Relaxed surfaces of Mo5Si3 (I4/mcm)

Miller indices refer to the conventional cell with roughly a = 9.7 Å, c = 4.9 Å. A slab's termination, or an adsorbate's site, needn't be the most stable one. Unless it was free, the lattice is the bulk crystal's, which may come from another functional.

A (001) slab (40 Mo and 24 Si atoms), relaxed in RPBE:
64
Lattice="9.7267 0 0 0 9.7267 0 0 0 24.4596" pbc="T T F"
Si 0 0 7.377
Mo 0 4.863 7.447
Si 8.026 3.187 8.43
Si 1.7 6.54 8.43
Si 3.206 1.673 8.548
Si 6.52 8.053 8.548
Mo 0.661 2.19 8.604
Mo 9.066 7.537 8.604
Mo 7.594 0.676 8.694
Mo 5.571 2.667 8.733
Mo 2.594 4.157 8.693
Mo 7.132 5.569 8.693
Mo 4.155 7.06 8.733
Mo 2.133 9.051 8.694
Mo 4.863 0 9.462
Si 4.863 4.863 9.597
Si 0 0 9.821
Mo 0 4.863 9.762
Si 6.46 1.598 10.947
Si 3.266 8.128 10.947
Mo 2.194 0.759 11
Mo 8.956 2.199 10.99
Mo 4.115 2.676 11.002
Si 1.605 3.25 11.016
Mo 7.064 4.109 11
Mo 2.663 5.618 11
Si 8.122 6.476 11.016
Mo 5.612 7.051 11.002
Mo 0.77 7.528 10.99
Mo 7.533 8.968 11
Mo 4.863 0 12.094
Si 4.863 4.863 12.182
Si 0 0 12.278
Mo 0 4.863 12.366
Si 3.258 1.613 13.444
Si 6.469 8.114 13.444
Mo 7.526 0.755 13.46
Mo 0.749 2.188 13.458
Mo 5.634 2.664 13.469
Si 8.13 3.265 13.513
Mo 2.669 4.105 13.46
Mo 7.057 5.622 13.46
Si 1.597 6.462 13.513
Mo 4.093 7.063 13.469
Mo 8.978 7.539 13.458
Mo 2.201 8.972 13.46
Si 4.863 4.863 14.638
Mo 4.863 0 14.698
Si 0 0 14.863
Mo 0 4.863 14.997
Mo 9.019 2.196 15.726
Mo 0.708 7.53 15.726
Mo 2.269 0.706 15.767
Mo 6.996 4.187 15.766
Mo 2.73 5.539 15.766
Mo 7.458 9.021 15.767
Mo 4.202 2.674 15.856
Si 1.657 3.19 15.911
Si 8.07 6.537 15.911
Mo 5.525 7.053 15.856
Si 6.564 1.676 16.029
Si 3.163 8.05 16.029
Mo 4.863 0 17.013
Si 4.863 4.863 17.082
